Relaxed structures: Hf3Ru on amorphous HfSiO4

The learned potential PET-MAD made the oxide and the electrode by melting and quenching. DFT then relaxed the atoms toward forces of 0.1 eV/Å.

A periodic stack of oxide and electrode (Hf64O76Ru15Si19), relaxed in r2SCAN:
174
Lattice="10.5 0 0 0 10.5 0 0 0 25.7554" pbc="T T T"
O 5.172 4.29 0.003
Si 6.79 4.23 0.159
Si 3.581 4.545 0.228
O 7.2 8.469 0.194
Si 2.862 10.297 0.224
O 3.175 8.703 0.277
O 3.063 6.035 0.719
O 0.009 6.647 0.694
Si 10.255 0.209 0.819
O 6.74 0.66 0.801
O 1.438 0.085 1.099
O 3.967 0.635 1.057
O 5.262 7.162 1.116
Si 3.682 7.458 1.224
O 9.572 9.387 1.363
O 3.268 3.533 1.466
O 7.411 3.654 1.529
O 0.022 3.948 1.629
Si 5.421 0.659 1.797
O 10.02 1.367 1.943
Hf 7.683 9.294 1.963
Hf 0.191 5.678 2.429
O 5.556 9.675 2.523
Hf 8.983 3.133 2.575
O 3.237 7.824 2.752
O 5.444 1.765 2.946
Si 3.153 3.729 3.047
Hf 1.277 1.039 3.129
O 7.685 7.666 3.055
O 2.049 4.935 3.25
O 7.986 0.162 3.532
O 9.212 4.891 3.611
O 2.789 2.251 3.659
O 4.401 4.08 4.012
Hf 4.75 8.795 4.219
O 0.16 2.25 4.286
O 4.841 6.71 4.297
O 0.731 6.865 4.278
O 1.295 10.137 4.322
O 8.053 2.663 4.401
Hf 2.822 6.466 4.48
Si 7.589 7.621 4.669
Si 7.815 1.069 4.837
Hf 4.782 1.996 4.842
O 3.945 0.101 5.02
O 7.253 6.117 5.243
O 6.463 8.68 5.162
O 9.028 8.035 5.261
O 3.212 8.168 5.534
O 6.395 1.017 5.613
Si 10.354 7.205 5.637
Hf 8.353 4.37 5.68
Hf 5.39 5.235 5.681
Si 10.394 1.848 5.829
O 9.053 0.872 5.945
O 3.221 5.512 6.185
Hf 2.31 9.862 6.202
O 9.926 5.787 6.343
O 4.53 3.196 6.524
O 0.765 8.223 6.539
O 1.123 1.152 6.617
O 9.896 3.176 6.652
Hf 3.917 7.224 7.806
Hf 6.149 3.382 7.93
Hf 3.046 4.141 7.858
Hf 8.702 1.94 8.246
Hf 5.652 10.116 8.195
Hf 10.205 4.826 8.355
Hf 7.047 6.298 8.376
Hf 0.891 8.138 8.612
Hf 1.296 0.965 8.827
Ru 3.2 9.738 8.798
Ru 1.866 5.812 9.47
Hf 8.24 9.401 9.495
Ru 9.288 6.916 9.744
Ru 5.543 7.857 9.757
Ru 6.945 1.42 9.913
Hf 4.257 1.737 10.084
Hf 4.679 5.125 10.283
Hf 7.769 4.04 10.475
Hf 1.856 3.302 10.646
Hf 3.008 7.81 10.861
Hf 9.737 1.645 11.143
Hf 10.39 8.872 11.472
Hf 7.42 7.073 11.61
Hf 0.067 5.7 11.706
Hf 5.413 9.755 11.665
Hf 2.03 0.404 11.758
Ru 8.104 9.953 12.012
Ru 2.623 5.491 12.451
Ru 5.7 4.209 12.689
Hf 7.059 1.67 13.01
Hf 3.847 2.184 13.233
Hf 4.849 6.765 13.163
Hf 0.835 3.209 13.396
Hf 8.225 4.61 13.456
Ru 3.637 9.762 13.641
Ru 9.469 7.807 13.746
Hf 1.815 7.796 13.904
Hf 9.973 0.042 13.997
Hf 7.048 8.989 14.3
Ru 9.214 2.492 14.755
Hf 0.07 5.598 14.944
Hf 3.202 4.897 15.069
Hf 6.023 3.445 15.216
Hf 5.103 0.423 15.58
Hf 7.031 6.446 15.742
Hf 2.145 10.421 15.746
Hf 4.066 7.803 16.216
Hf 7.88 1.05 16.321
Hf 9.771 8.253 16.294
Hf 0.905 3.245 16.41
Ru 3.351 2.49 16.573
Ru 1.65 6.664 16.689
Hf 8.489 4.12 16.761
Ru 5.216 5.074 17.143
Hf 6.64 8.973 17.299
Ru 3.807 10.021 17.71
Hf 5.517 2.631 18.121
Hf 2.982 4.742 18.2
Si 7.924 6.407 18.382
Hf 1.896 8.496 18.42
Hf 1.848 1.416 18.59
O 8.729 4.865 18.729
O 9.193 7.509 18.91
O 10.455 1.963 19.496
Hf 10.428 4.231 19.627
O 6.918 6.465 19.689
O 2.891 1.776 20.194
O 6.145 2.962 20.215
O 3.806 4.279 20.223
O 7.954 1.097 20.27
Si 9.909 7.434 20.387
O 0.97 8.113 20.441
Hf 5.758 5.149 20.547
Si 9.436 1.62 20.719
O 10.153 5.893 20.785
Si 2.988 3.131 21.048
Si 6.645 1.657 21.089
O 5.424 0.641 21.308
O 9.293 3.193 21.27
O 1.544 3.893 21.319
O 9.069 8.348 21.435
O 10.017 0.637 21.819
O 4.698 6.36 21.768
O 7.038 4.916 22.1
O 2.076 10.303 22.121
O 6.547 8.22 22.171
Hf 1.928 8.263 22.319
O 3.53 2.576 22.479
O 7.258 2.065 22.587
Hf 3.942 0.56 22.653
Si 5.181 7.567 22.719
Si 8.049 8.517 22.698
O 3.936 8.669 22.681
Hf 8.337 3.898 22.96
Hf 1.315 4.253 23.326
O 1.483 6.469 23.258
Hf 0.6 0.515 23.44
O 7.969 9.983 23.398
O 0.581 2.475 23.607
O 9.93 4.971 23.809
O 8.577 7.447 23.798
O 0.603 8.802 23.75
O 5.309 0.569 24.108
O 5.445 7.158 24.275
Hf 7.129 0.93 24.418
O 2.563 0.375 24.518
Hf 10.335 6.944 24.492
O 2.708 4.207 24.702
O 7.43 3.221 24.761
O 9.816 0.607 25.103
Si 6.34 7.159 25.634
O 7.239 5.78 25.682

A periodic stack of oxide and electrode (Hf64O76Ru15Si19), relaxed in r2SCAN:
174
Lattice="10.5 0 0 0 10.5 0 0 0 25.9116" pbc="T T T"
O 1.969 1.598 0.033
Si 4.71 5.765 0.041
Si 9.742 7.042 0.006
O 8.152 3.738 0.069
O 6.416 1.267 0.215
O 3.964 0.18 0.255
Hf 6.15 3.353 0.396
O 9.432 8.629 0.371
O 6.094 9.133 0.444
Si 2.192 7.186 0.458
O 9.588 0.927 0.571
O 5.955 6.536 0.776
Si 5.482 0.083 0.859
O 4.394 4.499 1.025
O 2.128 8.685 1.078
O 9.331 6.384 1.466
Si 5.902 7.943 1.546
O 0.929 4.058 1.796
O 2.394 6.303 1.843
Hf 2.65 0.756 1.896
Si 9.763 1.047 2.172
Hf 9.595 4.319 2.195
O 3.382 2.435 2.429
O 6.369 3.419 2.366
O 4.567 8.132 2.437
O 5.398 0.21 2.462
O 0.827 0.928 2.514
Hf 2.78 4.306 2.55
O 9.157 2.464 2.641
O 7.061 8.157 2.664
Hf 9.044 8.319 2.69
O 9.022 10.232 2.77
Hf 2.556 8.034 3.054
O 0.52 7.913 3.466
O 4.66 5.107 3.646
O 2.817 9.934 3.583
Si 5.927 3.976 3.819
O 9.734 5.029 4.007
Hf 5.559 9.502 4.119
O 2.184 4.17 4.442
O 7.028 4.883 4.545
O 3.046 6.885 4.592
O 8.979 8.214 4.778
Si 4.521 6.297 4.864
O 5.493 7.603 4.901
O 5.514 2.926 5.008
Si 0.048 7.97 5.059
O 4.461 0.227 5.27
O 1.588 1.758 5.394
O 6.909 10.21 5.391
Si 9.918 5.215 5.583
Hf 2.496 0.071 5.721
Si 1.702 3.323 5.694
O 1.054 9.006 5.801
O 0.309 6.569 5.852
O 0.246 3.953 6.25
O 4.783 5.415 6.227
Hf 5.829 1.407 6.416
O 7.663 2.556 6.5
Hf 6.746 4.381 6.525
O 8.616 5.378 6.524
O 2.491 3.541 7.117
Hf 7.285 9.035 7.069
Ru 5.379 7.376 7.615
Hf 1.376 8.485 7.905
Hf 3.955 4.739 8.117
Hf 8.496 1.993 8.269
Hf 4.215 9.686 8.253
Hf 8.572 6.322 8.44
Hf 3.068 1.817 8.632
Hf 0.659 3.697 8.6
Ru 0.613 0.608 8.704
Ru 5.393 2.607 8.889
Ru 6.995 0.252 9.218
Ru 6.438 5.244 9.395
Hf 9.327 9.335 9.427
Hf 3.554 7.278 9.846
Hf 6.476 8.08 9.795
Ru 9.181 4.301 10.083
Ru 2.198 5.012 10.298
Hf 2.034 10.021 10.584
Hf 0.219 6.671 10.764
Hf 4.907 0.53 10.951
Hf 9.842 1.348 10.95
Hf 7.131 2.824 11.136
Hf 4.71 4.604 11.212
Hf 7.724 6.006 11.605
Hf 2.478 2.518 11.662
Ru 2.247 7.776 12.091
Hf 7.546 9.756 12.225
Hf 5.002 8.086 12.439
Hf 9.992 3.928 12.612
Hf 0.068 9.225 12.95
Hf 1.984 5.381 13.145
Ru 0.688 1.367 13.169
Ru 7.964 1.572 13.342
Ru 10.097 6.588 13.517
Hf 2.939 0.103 13.688
Hf 5.209 2.19 13.742
Hf 7.442 4.025 14.304
Hf 7.539 7.298 14.312
Hf 4.728 5.394 14.358
Hf 3.007 7.845 14.674
Hf 2.427 2.873 14.836
Hf 5.522 9.624 15.041
Hf 8.541 9.988 15.19
Hf 9.838 2.278 15.343
Hf 9.775 5.261 15.821
Ru 0.993 0.141 15.925
Hf 0.248 8.074 15.881
Ru 7.006 1.637 16.08
Hf 2.374 5.513 16.229
Ru 3.989 1.228 16.4
Ru 7.189 5.506 16.546
Hf 5.243 3.617 16.779
Hf 5.067 7.148 16.942
Hf 3.042 9.488 17.101
Hf 8.047 7.776 17.275
Hf 1.344 2.144 17.654
Hf 9.542 0.263 17.76
Hf 8.249 3.087 17.849
Hf 6.384 -0.001 17.861
Si 4.053 1.76 18.599
O 3.813 8.053 18.617
O 4.781 3.29 18.96
O 2.59 1.932 19.477
O 5.152 0.919 19.702
O 7.683 3.157 19.885
Si 3.745 7.31 20.03
O 2.467 6.323 20.251
O 5.153 6.537 20.275
Hf 8.896 1.677 20.731
Hf 5.821 3.031 20.66
O 3.701 8.398 21.319
Hf 2.043 2.048 21.448
O 0.118 2.243 21.431
O 8.874 10.35 21.363
O 6.401 9.38 21.549
Hf 4.694 0.005 21.553
Si 1.904 5.617 21.63
O 7.408 5.881 21.555
Si 5.859 6.114 21.687
O 4.279 2.233 21.823
O 2.422 4.082 21.798
O 6.856 1.687 21.904
O 5.265 4.583 21.926
O 0.343 5.799 21.86
O 2.686 0.207 22.052
Si 7.914 9.317 22.156
O 8.738 7.973 22.299
Hf 9.047 6.051 22.695
O 2.822 6.314 22.811
O 5.274 7.082 22.877
Si 3.74 7.655 22.864
O 8.667 4.14 23.34
Hf 4.013 3.788 23.435
O 4.912 0.16 23.522
O 2.313 2.159 23.604
O 7.793 9.894 23.749
Hf 6.623 1.162 23.822
O 3.204 8.705 23.904
Hf 2.75 0.114 24.266
O 8.606 1.722 24.261
O 0.789 10.2 24.294
O 5.359 2.633 24.408
Si 9.029 3.269 24.62
O 8.974 6.52 24.641
O 5.343 4.979 24.706
O 2.66 4.141 24.938
Si 1.669 2.873 24.998
O 0.118 3.307 24.96
Hf 9.503 10.28 24.968
O 0.832 6.816 25.603
O 3.543 6.794 25.56

A periodic stack of oxide and electrode (Hf64O76Ru15Si19), relaxed in r2SCAN:
174
Lattice="10.5 0 0 0 10.5 0 0 0 26.6483" pbc="T T T"
O 1.92 2.999 0.241
O 1.413 0.206 0.312
Si 8.919 8.504 0.301
Hf 7.721 3.734 0.469
O 5.737 7.56 0.663
O 8.537 10.042 0.734
O 4.223 1.487 0.88
Hf 0.321 4.299 0.974
O 2.742 7.641 1.257
O 7.314 1.899 1.452
Hf 2.081 1.494 1.603
O 8.7 7.536 1.552
Hf 4.655 8.744 1.725
Si 7.631 0.345 1.774
O 8.86 4.681 1.94
O 6.125 10.259 2.127
O 0.475 2.709 2.342
O 0.75 5.994 2.28
Si 2.133 6.801 2.531
O 3.195 10.098 2.453
O 5.602 3.617 2.614
Hf 5.136 1.708 2.753
O 0.883 0.253 3.062
Hf 8.789 6.329 3.07
O 8.468 0.349 3.24
O 3.33 5.921 3.179
O 3.23 2.065 3.263
O 6.823 6.213 3.605
O 1.842 8.103 3.609
Si 2.059 9.766 3.561
O 4.825 8.211 3.664
Hf 5.088 5.012 3.907
Hf 10.207 1.795 4.001
O 8.491 8.288 4.088
O 8.673 2.885 4.65
Si 8.607 9.831 4.575
O 5.185 1.131 4.704
O 9.617 5.848 4.897
Hf 6.427 7.871 4.908
O 2.535 10.048 5.079
O 1.188 2.33 5.2
O 3.635 3.965 5.154
O 9.887 0.041 5.28
O 6.305 4.085 5.421
Hf 3.366 7.758 5.362
Hf 3.355 1.83 5.458
O 7.258 9.804 5.485
O 4.895 6.342 5.555
Hf 1.709 4.404 5.777
O 1.908 6.437 5.811
Si 7.669 3.3 5.858
Si 8.938 5.966 6.347
O 5.101 8.822 6.285
O 7.614 6.926 6.387
Hf 5.851 0.435 6.688
O 7.339 2 6.755
O 8.563 4.397 6.795
Hf 1.009 0.334 7.005
O 4.789 2.344 7.069
Hf 4.693 4.537 7.098
O 9.967 6.337 7.559
Hf 1.808 6.629 7.935
Hf 6.751 8.153 8.025
Hf 3.8 8.981 8.08
Ru 2.046 4.021 8.185
Hf 3.339 1.641 8.583
Hf 6.413 2.414 8.741
Hf 9.874 4.246 8.744
Hf 8.888 0.081 9.249
Ru 0.662 1.521 9.233
Ru 5.013 6.961 9.292
Hf 9.441 7.407 9.396
Hf 6.829 4.953 9.835
Hf 1.257 9.427 9.856
Hf 5.669 10.322 9.89
Hf 3.786 4.668 10.051
Hf 8.524 2.593 11.027
Hf 1.337 6.468 11.039
Hf 1.13 3.447 11.081
Hf 6.84 7.652 11.208
Hf 3.814 7.982 11.385
Hf 3.078 0.828 11.558
Hf 5.549 2.529 11.678
Hf 9.117 5.423 11.702
Ru 9.968 8.431 11.752
Hf 0.175 0.838 11.972
Ru 5.282 5.646 12.1
Hf 7.952 10.298 12.13
Hf 5.188 9.947 13.042
Hf 3.224 4.32 13.052
Hf 1.638 9.109 13.116
Ru 7.579 1.687 13.762
Hf 7.057 4.272 13.753
Ru 3.197 6.929 13.909
Hf 8.565 7.807 13.859
Hf 10.101 3.267 14.089
Hf 0.628 6.351 14.226
Hf 2.149 1.462 14.472
Hf 5.721 7.151 14.503
Hf 5.144 1.979 14.987
Hf 9.95 10.411 14.991
Ru 4.782 4.72 15.219
Ru 1.907 4.396 15.313
Ru 8.765 5.492 15.351
Hf 6.981 9.989 15.438
Hf 3.743 9.38 15.659
Ru 1.086 8.421 15.836
Ru 0.494 2.15 16.395
Hf 8.285 2.292 16.398
Hf 3.046 6.547 16.456
Hf 9.045 7.819 16.714
Hf 6.612 5.193 16.911
Ru 5.962 8.164 16.883
Ru 3.451 1 16.966
Hf 0.079 4.712 17.039
Hf 3.312 3.487 17.287
Ru 5.845 2.581 17.461
Hf 1.24 10.373 17.502
Hf 5.541 10.46 18.173
O 3.048 3.73 19.439
O 0.475 4.787 19.398
Hf 4.811 2.471 19.799
O 7.684 9.34 19.85
O 8.752 6.478 19.904
O 8.637 3.8 20.043
Si 9.544 5.109 20.236
O 5.685 0.481 20.293
Si 1.834 4.352 20.339
Si 7.197 0.063 20.813
O 8.117 1.381 20.881
O 6.196 3.28 20.913
O 2.314 5.723 21.027
Si 7.752 2.947 21.108
Hf 7.877 7.796 21.188
O 1.393 3.259 21.439
O 10.036 5.167 21.752
O 2.36 8.189 21.863
O 6.263 7.022 22.007
O 7.385 9.706 22.233
Si 2.388 6.652 22.356
O 3.741 2.989 22.55
O 1.974 1.014 22.609
O 8.177 3.365 22.618
O 9.263 7.526 22.563
Si 2.151 2.609 22.732
Si 9.981 6.146 23.031
Hf 2.782 9.749 22.982
O 3.845 6.307 23.057
O 6.147 1.489 23.247
O 1.084 6.352 23.341
Si 5.455 6.378 23.256
O 4.68 9.503 23.296
O 6.146 4.858 23.432
Si 7.706 4.271 23.858
Hf 6.315 10.245 23.916
Hf 4.993 2.936 24.078
O 1.629 3.251 24.144
O 8.888 5.397 24.059
O 2.004 9.007 24.53
O 5.797 7.113 24.665
O 3.98 1.343 24.917
O 7.123 3.339 25.077
O 3.836 4.083 25.295
Si 2.246 3.922 25.525
O 7.839 8.078 25.789
O 6.106 0.237 25.878
O 1.354 5.167 26.087
Si 6.62 7.004 26.082
Si 4.547 0.558 26.208
O 9.481 3.482 26.444
Hf 1.807 8.919 26.43
O 7.09 5.534 26.493
O 10.422 8.364 26.45
O 3.903 9.6 26.571
